Relaxed structures from a DFT study of C on Si's site next to O on N's site in Si3N4 (P63/m)

They can include metastable forms and reference structures, such as a clean host or a free molecule. Learned potentials proposed many of the starting structures, and made any amorphous part.

A periodic cell (CN95OSi71, charge -1), relaxed in DD-r2SCAN (24.8% exact exchange):
168
Lattice="0 -13.1054 0 11.3496 -6.5527 0 -3.7832 6.5527 11.5686" pbc="T T T"
N 8.576 -15.27 0.726
Si 5.372 -14.626 0.71
Si 9.98 -14.263 0.725
N 5.226 -12.914 0.7
N 8.934 -11.145 0.73
Si 7.354 -10.444 0.731
N 0 -8.741 0.741
N 4.781 -8.736 0.725
N 7.558 -8.735 0.729
Si 1.583 -8.074 0.723
Si 9.142 -8.064 0.728
Si 6.167 -7.714 0.727
N 1.395 -6.349 0.726
N 8.974 -6.347 0.746
N 5.158 -4.597 0.725
Si 3.578 -3.895 0.719
N 1.019 -2.174 0.715
N 3.793 -2.197 0.711
Si 2.421 -1.143 0.692
N 1.434 -11.098 0.831
Si -0.137 -10.468 0.818
C 2.607 -11.829 1.405
N 2.38 -13.187 2.063
Si 5.127 -11.967 2.143
N 3.681 -11.022 2.07
Si 3.924 -9.309 2.136
N 10.352 -17.51 2.24
Si 7.77 -15.767 2.169
N 6.193 -15.068 2.168
N 9.942 -13.305 2.169
Si 9.765 -11.587 2.178
N 6.527 -10.939 2.174
N 2.405 -8.506 2.171
N 9.968 -8.518 2.172
N 6.141 -6.761 2.172
Si 1.371 -5.397 2.165
Si 8.946 -5.404 2.194
Si 5.976 -5.04 2.176
N -0.002 -4.357 2.175
N 2.763 -4.375 2.164
N 7.565 -4.371 2.178
Si 0.209 -2.645 2.159
Si 2.388 -1.013 3.541
N 8.573 -15.268 3.616
Si 5.35 -14.601 3.604
Si 9.967 -14.244 3.615
N 5.182 -12.886 3.612
N 8.926 -11.142 3.626
Si 7.34 -10.453 3.625
N 4.778 -8.786 3.578
N -0.009 -8.724 3.628
N 7.547 -8.743 3.617
Si 1.58 -8.057 3.609
Si 9.132 -8.069 3.618
Si 6.155 -7.729 3.599
N 8.947 -6.354 3.635
N 1.399 -6.338 3.613
N 5.13 -4.564 3.611
Si 3.551 -3.837 3.603
N 1.014 -2.102 3.585
N 3.747 -2.121 3.58
Si -0.233 -10.424 3.683
O 1.267 -11.034 3.859
Si 3.982 -9.215 5.045
N 6.123 -6.771 5.044
N 0.004 -4.345 5.044
Si 0.219 -2.632 5.036
N 2.353 -0.157 5.044
Si 5.146 -11.948 5.062
Si 2.18 -11.557 5.087
N 3.764 -10.915 5.051
N 6.55 -10.944 5.084
N 2.413 -8.502 5.055
N -1.405 -6.745 5.059
Si 1.373 -5.388 5.054
Si 8.913 -5.406 5.078
Si -1.582 -5.024 5.079
Si 5.954 -5.046 5.051
N 2.761 -4.357 5.052
N 7.538 -4.373 5.059
Si 7.76 -2.663 5.056
N -1.374 -1.959 5.058
N 6.183 -1.953 5.053
N -1.058 2.177 5.107
N 8.569 -15.271 6.498
N 5.184 -12.887 6.515
N 8.948 -11.142 6.536
Si 7.368 -10.455 6.537
Si -0.215 -10.444 6.534
N -0.004 -8.735 6.503
N 4.794 -8.728 6.495
N 7.563 -8.742 6.507
Si 1.582 -8.059 6.501
Si 9.147 -8.072 6.51
Si -1.381 -7.697 6.499
Si 6.187 -7.711 6.498
N 8.949 -6.356 6.516
N 1.412 -6.339 6.497
N 5.137 -4.597 6.505
Si 3.567 -3.874 6.5
N 3.778 -2.166 6.486
N 1.012 -2.143 6.49
Si 5.362 -1.497 6.503
Si 2.404 -1.126 6.482
N 1.369 -11.132 6.551
Si 3.997 -9.214 7.949
N 2.42 -8.516 7.942
N -1.397 -6.766 7.941
N 6.163 -6.771 7.949
Si 1.382 -5.398 7.949
Si 5.977 -5.055 7.947
N 0.014 -4.366 7.93
N 2.774 -4.372 7.95
N 7.558 -4.379 7.939
Si 0.216 -2.659 7.94
Si 7.764 -2.672 7.941
N 6.192 -1.958 7.947
N 2.4 -0.199 7.944
Si 5.182 -11.948 7.974
N 6.588 -10.953 7.997
N 3.799 -10.92 7.961
Si -1.575 -5.042 8.014
N -1.363 -1.957 7.95
Si -2.416 1.141 7.961
Si 2.214 1.514 7.971
N -1.017 2.151 7.971
N 0.007 -8.756 9.376
N 7.58 -8.757 9.412
N 4.802 -8.722 9.397
Si 1.587 -8.072 9.39
Si -1.383 -7.73 9.368
Si 6.208 -7.722 9.399
N 1.433 -6.355 9.385
N 5.16 -4.597 9.395
Si 3.589 -3.885 9.395
N 3.794 -2.177 9.393
N 1.02 -2.14 9.378
Si -2.193 -1.524 9.404
Si 5.375 -1.504 9.403
Si 2.417 -1.144 9.391
N -2.393 0.197 9.402
N 5.205 0.212 9.42
N 1.383 1.952 9.416
Si -0.199 2.647 9.408
N -2.777 4.355 9.38
Si 7.437 -10.488 9.462
N -2.347 -4.617 9.48
Si 4.001 -9.22 10.844
N 2.419 -8.533 10.834
N -1.409 -6.828 10.792
N 6.165 -6.766 10.844
Si 1.411 -5.4 10.831
Si 5.981 -5.049 10.848
N 2.808 -4.392 10.84
N 7.564 -4.375 10.846
N 0.078 -4.349 10.77
Si 0.221 -2.661 10.824
Si 7.778 -2.665 10.841
N 6.198 -1.962 10.85
N -1.351 -1.942 10.846
N 2.385 -0.213 10.849
Si -2.411 1.142 10.848
N -1.01 2.151 10.847
Si 5.2 -11.948 10.874
N 6.61 -10.96 10.916
N 3.807 -10.929 10.855
Si 2.22 1.504 10.857
Si -1.447 -5.121 11.059

A periodic cell (CN95OSi71, charge +1), relaxed in r2SCAN:
168
Lattice="0 -13.173 0 11.4081 -6.5865 0 -3.8027 6.5865 11.6245" pbc="T T T"
N 8.624 -15.367 0.721
Si 5.397 -14.685 0.729
Si 10.024 -14.34 0.703
N 5.219 -12.955 0.737
N 1.384 -11.196 0.732
N 8.978 -11.204 0.718
Si -0.21 -10.507 0.726
Si 7.399 -10.489 0.736
N 0 -8.791 0.718
N 4.802 -8.77 0.729
Si 1.584 -8.103 0.721
Si 9.197 -8.101 0.734
N 1.406 -6.381 0.726
N 8.991 -6.381 0.728
Si 3.584 -3.911 0.733
N 1.025 -2.176 0.728
N 3.808 -2.195 0.731
Si 2.425 -1.152 0.729
N 7.593 -8.761 0.808
Si 6.184 -7.768 0.823
N 5.168 -4.645 0.758
N 10.387 -17.602 2.182
Si 7.811 -15.865 2.173
N 6.232 -15.149 2.179
N 2.402 -13.362 2.181
N 10 -13.397 2.16
Si 5.198 -12.005 2.188
Si 9.824 -11.674 2.166
Si 2.217 -11.64 2.187
N 6.588 -10.963 2.194
N 3.82 -10.945 2.22
Si 4.002 -9.239 2.163
N 2.429 -8.542 2.185
N 10.05 -8.549 2.175
Si 8.987 -5.451 2.186
Si 1.376 -5.431 2.179
Si 5.985 -5.042 2.227
N -0.002 -4.392 2.178
N 2.77 -4.4 2.184
N 7.59 -4.425 2.185
Si 0.221 -2.676 2.18
N 5.977 -6.848 2.411
N 8.622 -15.378 3.629
Si 5.398 -14.689 3.633
Si 10.016 -14.339 3.622
N 5.228 -12.96 3.632
N 8.991 -11.272 3.626
N 1.38 -11.194 3.639
Si -0.213 -10.507 3.633
Si 7.443 -10.525 3.63
O 7.78 -8.918 3.633
N -0.007 -8.791 3.627
N 4.853 -8.575 3.632
Si 1.572 -8.101 3.632
Si 9.224 -8.131 3.633
C 5.616 -7.432 3.633
N 1.404 -6.38 3.633
N 8.98 -6.418 3.631
N 5.151 -4.537 3.632
Si 3.553 -3.869 3.634
N 1.027 -2.171 3.637
N 3.795 -2.166 3.637
Si 2.417 -1.13 3.642
N 5.976 -6.848 4.855
N 3.82 -10.946 5.049
Si 5.984 -5.042 5.038
Si 5.198 -12.005 5.077
Si 2.217 -11.64 5.092
N 6.588 -10.963 5.066
Si 4.002 -9.239 5.101
N 2.429 -8.542 5.077
N -1.408 -6.81 5.083
Si 8.986 -5.451 5.077
Si 1.376 -5.431 5.088
Si -1.584 -5.087 5.086
N -0.001 -4.391 5.089
N 2.77 -4.398 5.085
N 7.589 -4.426 5.075
Si 0.222 -2.675 5.093
Si 7.811 -2.693 5.086
N -1.357 -1.961 5.091
N 6.232 -1.976 5.086
N 2.403 -0.19 5.105
N -1.021 2.156 5.084
Si 6.183 -7.768 6.443
N 8.622 -15.369 6.536
N 5.218 -12.955 6.528
N 1.384 -11.2 6.548
N 8.979 -11.2 6.532
Si -0.21 -10.509 6.54
Si 7.399 -10.489 6.524
N -0.001 -8.792 6.532
N 4.802 -8.772 6.535
N 7.592 -8.761 6.458
Si 1.584 -8.104 6.542
Si 9.197 -8.101 6.53
Si -1.385 -7.755 6.536
N 1.409 -6.38 6.541
N 8.987 -6.383 6.534
N 5.167 -4.645 6.507
Si 3.585 -3.909 6.536
N 1.026 -2.171 6.547
N 3.809 -2.193 6.548
Si 5.398 -1.512 6.538
Si 2.427 -1.149 6.561
N 6.186 -6.804 7.905
Si 5.188 -12.012 7.987
N 3.8 -10.979 7.985
N 6.587 -10.983 7.978
Si 3.998 -9.266 7.997
N 2.421 -8.556 7.992
N -1.413 -6.797 7.986
Si 1.38 -5.428 7.995
Si -1.594 -5.07 7.99
Si 6.01 -5.077 7.965
N -0.002 -4.387 7.996
N 2.783 -4.405 7.992
N 7.596 -4.394 7.984
Si 0.209 -2.669 7.994
Si 7.81 -2.677 7.994
N -1.383 -1.969 7.985
N 6.227 -1.967 7.992
N 2.399 -0.209 8.028
Si -2.429 1.156 7.99
Si 2.21 1.513 8.009
N -1.017 2.164 7.993
Si 7.395 -10.5 9.439
N -0.003 -8.786 9.443
N 4.817 -8.761 9.433
N 7.602 -8.782 9.415
Si 1.586 -8.102 9.447
Si -1.386 -7.745 9.444
Si 6.221 -7.742 9.397
N -2.429 -4.619 9.444
N 5.174 -4.631 9.423
Si 3.594 -3.912 9.446
Si -2.217 -1.516 9.438
Si 5.394 -1.514 9.448
N -2.404 0.207 9.442
N 5.211 0.211 9.442
Si -0.211 2.669 9.45
N -2.79 4.409 9.446
N 1.412 -6.376 9.45
N 1.013 -2.167 9.455
N 3.804 -2.194 9.476
Si 2.422 -1.155 9.494
N 1.374 1.957 9.467
Si 5.18 -12.015 10.896
N 3.796 -10.978 10.898
N 6.588 -11.003 10.895
Si 4.009 -9.26 10.891
N 2.426 -8.553 10.899
N -1.408 -6.794 10.898
N 6.192 -6.8 10.866
Si 1.386 -5.425 10.903
Si -1.594 -5.071 10.898
Si 6.011 -5.073 10.882
N -0.002 -4.392 10.909
N 2.785 -4.394 10.906
N 7.6 -4.391 10.896
Si 0.196 -2.679 10.89
Si 7.813 -2.674 10.902
N -1.382 -1.969 10.894
N 6.222 -1.971 10.905
Si -2.426 1.156 10.897
Si 2.209 1.51 10.925
N -1.02 2.173 10.903
N 2.388 -0.217 10.985

A periodic cell (CN95OSi71, net moment 1 μB), relaxed in r2SCAN:
168
Lattice="0 -13.173 0 11.4081 -6.5865 0 -3.8027 6.5865 11.6245" pbc="T T T"
N 8.631 -15.331 0.728
Si 5.385 -14.708 0.722
Si 10.037 -14.307 0.735
N 5.208 -12.982 0.709
N 1.371 -11.206 0.727
N 8.961 -11.211 0.721
Si -0.202 -10.474 0.729
Si 7.384 -10.497 0.719
N 4.829 -8.776 0.726
N 7.603 -8.78 0.723
N 0.02 -8.749 0.731
Si 9.188 -8.086 0.729
Si 6.222 -7.742 0.726
N 9.013 -6.362 0.731
N 5.183 -4.624 0.73
Si 3.59 -3.939 0.742
N 1.006 -2.191 0.742
Si 2.41 -1.17 0.736
Si 1.63 -8.101 0.762
N 3.788 -2.222 0.76
N 1.607 -6.346 0.907
N 10.393 -17.554 2.186
Si 7.822 -15.838 2.18
N 6.229 -15.149 2.175
N 2.382 -13.386 2.181
N 10.018 -13.344 2.181
Si 5.188 -12.04 2.17
Si 2.207 -11.657 2.181
Si 9.796 -11.63 2.179
N 3.809 -11.005 2.177
N 6.579 -11 2.175
Si 4.035 -9.295 2.179
N 2.44 -8.643 2.181
N 10.023 -8.489 2.187
N 6.201 -6.793 2.18
C 2.135 -5.832 2.181
Si 8.997 -5.417 2.191
Si 6.025 -5.069 2.181
N 2.748 -4.529 2.181
N 7.612 -4.382 2.186
O -0.177 -4.253 2.179
Si 0.171 -2.655 2.183
N 1.607 -6.346 3.454
N 8.631 -15.332 3.632
Si 5.385 -14.709 3.626
Si 10.037 -14.308 3.628
N 5.209 -12.983 3.63
N 1.37 -11.207 3.636
N 8.962 -11.21 3.637
Si -0.203 -10.475 3.643
Si 7.385 -10.496 3.631
N 4.829 -8.774 3.632
N 7.604 -8.779 3.635
N 0.02 -8.749 3.636
Si 1.629 -8.102 3.599
Si 9.189 -8.084 3.644
Si 6.223 -7.742 3.633
N 5.184 -4.624 3.632
Si 3.59 -3.939 3.62
N 1.006 -2.192 3.624
N 3.788 -2.222 3.599
Si 2.409 -1.17 3.626
N 9.012 -6.36 3.653
Si 1.407 -5.42 4.962
N 0.003 -4.401 5.022
Si 5.182 -12.025 5.082
Si 2.207 -11.662 5.085
N 3.799 -10.985 5.085
N 6.58 -10.997 5.085
Si 4.014 -9.267 5.083
N 2.43 -8.562 5.072
N -1.397 -6.789 5.088
N 6.197 -6.792 5.087
Si 8.99 -5.419 5.112
Si -1.592 -5.068 5.079
Si 6.019 -5.067 5.089
N 2.792 -4.399 5.072
N 7.607 -4.382 5.098
Si 0.202 -2.681 5.079
Si 7.817 -2.665 5.086
N -1.378 -1.963 5.095
N 6.224 -1.975 5.082
N 2.389 -0.217 5.079
N -1.017 2.193 5.095
N 8.621 -15.343 6.543
N 5.212 -12.968 6.54
N 1.372 -11.211 6.542
N 8.983 -11.203 6.535
Si 7.395 -10.498 6.536
N 0.003 -8.782 6.546
N 4.822 -8.764 6.536
N 7.607 -8.781 6.541
Si 1.592 -8.097 6.514
Si -1.378 -7.743 6.541
Si 6.225 -7.743 6.54
N 1.411 -6.371 6.454
N 5.181 -4.616 6.54
Si 3.596 -3.913 6.529
N 1.014 -2.185 6.534
N 3.802 -2.196 6.53
Si 5.394 -1.519 6.539
Si 2.416 -1.162 6.535
Si -0.209 -10.498 6.553
Si 9.197 -8.097 6.554
N 9.016 -6.371 6.573
Si 1.379 -5.434 7.937
Si 5.185 -12.015 7.993
N 3.802 -10.975 7.994
N 6.589 -10.995 7.992
Si 4.01 -9.256 7.989
N 2.426 -8.546 7.975
N -1.41 -6.796 7.996
N 6.2 -6.792 7.993
Si -1.593 -5.071 7.99
Si 6.015 -5.068 7.995
N -0.003 -4.393 7.966
N 2.786 -4.417 7.976
N 7.605 -4.391 8.018
Si 0.205 -2.675 7.991
Si 7.814 -2.674 7.999
N -1.375 -1.957 8.01
N 6.229 -1.969 7.994
N 2.391 -0.21 7.989
Si -2.42 1.154 8.048
Si 2.211 1.516 7.994
N -1.018 2.175 8.011
Si 7.399 -10.494 9.444
N 4.818 -8.752 9.444
N 7.61 -8.779 9.447
Si 1.59 -8.102 9.431
Si 6.228 -7.74 9.447
N 1.405 -6.378 9.409
N -2.428 -4.623 9.445
N 5.179 -4.617 9.448
Si 3.589 -3.917 9.436
N 1.019 -2.183 9.444
N 3.802 -2.199 9.439
Si 5.393 -1.517 9.448
Si 2.419 -1.159 9.444
N 1.377 1.969 9.449
N 0 -8.782 9.453
Si -1.385 -7.747 9.451
Si -2.208 -1.508 9.471
N -2.388 0.217 9.53
N 5.214 0.211 9.45
Si -0.207 2.675 9.459
N -2.788 4.404 9.457
Si 5.188 -12.004 10.902
N 3.805 -10.967 10.901
N 6.589 -10.978 10.902
Si 4.014 -9.25 10.899
N 2.421 -8.557 10.89
N -1.413 -6.804 10.908
N 6.21 -6.788 10.9
Si 1.377 -5.44 10.875
Si -1.596 -5.075 10.901
Si 6.014 -5.067 10.904
N -0.004 -4.399 10.89
N 2.776 -4.414 10.887
Si 0.211 -2.682 10.899
Si 7.809 -2.682 10.912
N -1.372 -1.975 10.914
N 6.226 -1.968 10.904
N 2.393 -0.207 10.896
Si 2.217 1.519 10.899
N -1.011 2.189 10.914
N 7.608 -4.401 10.963
Si -2.395 1.167 11.024

A periodic cell (CN95OSi71, charge -1), relaxed in r2SCAN:
168
Lattice="0 -13.173 0 11.4081 -6.5865 0 -3.8027 6.5865 11.6245" pbc="T T T"
N 8.62 -15.348 0.73
Si 5.399 -14.701 0.713
Si 10.03 -14.335 0.728
N 5.254 -12.981 0.704
N 8.98 -11.202 0.734
Si 7.392 -10.498 0.734
N -0.002 -8.784 0.745
N 4.806 -8.779 0.728
N 7.597 -8.78 0.732
Si 1.591 -8.116 0.726
Si 9.19 -8.105 0.731
Si 6.199 -7.753 0.731
N 1.403 -6.382 0.729
N 5.184 -4.622 0.728
Si 3.597 -3.917 0.723
N 1.024 -2.185 0.719
N 3.813 -2.209 0.715
Si 2.434 -1.151 0.695
N 1.44 -11.15 0.833
Si -0.141 -10.52 0.823
N 9.021 -6.38 0.75
C 2.622 -11.888 1.41
N 2.394 -13.256 2.072
N 3.702 -11.078 2.082
Si 3.945 -9.355 2.147
Si 7.81 -15.847 2.18
N 6.226 -15.145 2.179
N 9.992 -13.373 2.179
Si 5.155 -12.029 2.153
Si 9.815 -11.646 2.189
N 6.562 -10.996 2.185
N 2.417 -8.55 2.181
N 10.02 -8.561 2.183
N 6.173 -6.795 2.183
Si 1.378 -5.425 2.176
Si 8.992 -5.433 2.205
Si 6.007 -5.067 2.186
N -0.002 -4.38 2.185
N 2.777 -4.399 2.174
N 7.604 -4.394 2.188
Si 0.21 -2.659 2.17
N 10.405 -17.602 2.252
N 8.618 -15.346 3.634
Si 5.378 -14.676 3.622
Si 10.018 -14.317 3.632
N 5.21 -12.953 3.63
N 8.972 -11.2 3.643
Si 7.378 -10.507 3.643
N -0.009 -8.77 3.645
N 4.803 -8.829 3.596
N 7.586 -8.788 3.634
Si 1.588 -8.099 3.626
Si 9.18 -8.111 3.636
Si 6.187 -7.768 3.616
N 1.406 -6.372 3.63
N 5.156 -4.589 3.628
Si 3.569 -3.858 3.62
N 1.02 -2.114 3.603
N 3.766 -2.133 3.599
Si 2.401 -1.019 3.559
Si -0.234 -10.478 3.701
N 8.994 -6.387 3.653
O 1.276 -11.093 3.873
Si 5.172 -12.01 5.086
Si 2.19 -11.617 5.112
N 3.783 -10.972 5.074
N 6.584 -11.001 5.108
Si 4.002 -9.262 5.069
N 2.426 -8.546 5.079
N -1.413 -6.78 5.084
N 6.155 -6.805 5.069
Si 1.38 -5.416 5.079
Si 8.959 -5.434 5.103
Si -1.591 -5.05 5.103
Si 5.984 -5.072 5.076
N 0.004 -4.368 5.069
N 2.775 -4.381 5.076
N 7.577 -4.395 5.084
Si 7.8 -2.676 5.08
Si 0.22 -2.646 5.061
N -1.381 -1.969 5.083
N 6.216 -1.963 5.077
N 2.365 -0.158 5.069
N -1.063 2.187 5.132
N 8.614 -15.349 6.529
N 5.211 -12.954 6.547
N -0.004 -8.78 6.534
N 4.819 -8.772 6.526
N 7.602 -8.787 6.539
Si 1.59 -8.101 6.533
Si 9.194 -8.114 6.542
Si 6.218 -7.751 6.53
Si -1.388 -7.737 6.53
N 1.419 -6.373 6.528
N 8.995 -6.39 6.547
N 5.162 -4.621 6.537
Si 3.585 -3.895 6.532
N 1.017 -2.154 6.522
N 3.797 -2.177 6.518
Si 5.389 -1.505 6.534
Si 2.416 -1.131 6.514
N 1.375 -11.189 6.583
N 8.993 -11.2 6.567
Si -0.216 -10.498 6.566
Si 7.405 -10.509 6.568
Si 5.208 -12.009 8.012
N 3.818 -10.977 8
N 6.621 -11.01 8.036
Si 4.018 -9.261 7.987
N 2.433 -8.56 7.98
N -1.405 -6.8 7.979
N 6.193 -6.806 7.987
Si 1.389 -5.426 7.987
Si 6.008 -5.081 7.985
N 0.013 -4.389 7.968
N 2.788 -4.395 7.988
N 7.597 -4.402 7.977
Si 0.217 -2.673 7.979
Si 7.804 -2.686 7.979
N -1.369 -1.967 7.989
N 6.225 -1.967 7.986
N 2.411 -0.199 7.983
Si -2.429 1.146 8
Si 2.225 1.522 8.01
N -1.022 2.161 8.01
Si -1.584 -5.067 8.052
N 0.007 -8.801 9.422
N 4.826 -8.766 9.442
Si 1.595 -8.114 9.435
Si -1.39 -7.77 9.413
Si 6.24 -7.761 9.445
N 1.441 -6.388 9.431
N 5.186 -4.62 9.44
Si 3.607 -3.905 9.44
N 1.025 -2.15 9.424
N 3.813 -2.188 9.438
Si 5.403 -1.511 9.448
Si 2.43 -1.149 9.436
N -2.405 0.197 9.448
N -2.792 4.378 9.425
Si 7.475 -10.542 9.508
N 7.619 -8.802 9.458
N -2.36 -4.642 9.526
Si -2.204 -1.532 9.45
N 5.232 0.213 9.465
N 1.389 1.962 9.462
Si -0.2 2.66 9.453
N -1.415 -6.864 10.844
N 0.079 -4.371 10.821
Si 5.227 -12.009 10.927
N 3.826 -10.985 10.907
Si 4.021 -9.267 10.896
N 2.432 -8.576 10.886
N 6.195 -6.8 10.896
Si 1.419 -5.427 10.883
Si 6.012 -5.075 10.9
N 2.823 -4.415 10.892
N 7.603 -4.397 10.898
Si 0.223 -2.674 10.877
Si 7.818 -2.679 10.894
N -1.358 -1.953 10.898
N 6.23 -1.972 10.902
N 2.397 -0.214 10.902
Si -2.424 1.147 10.9
Si 2.231 1.512 10.909
N -1.015 2.161 10.9
N 6.644 -11.016 10.969
Si -1.453 -5.148 11.114
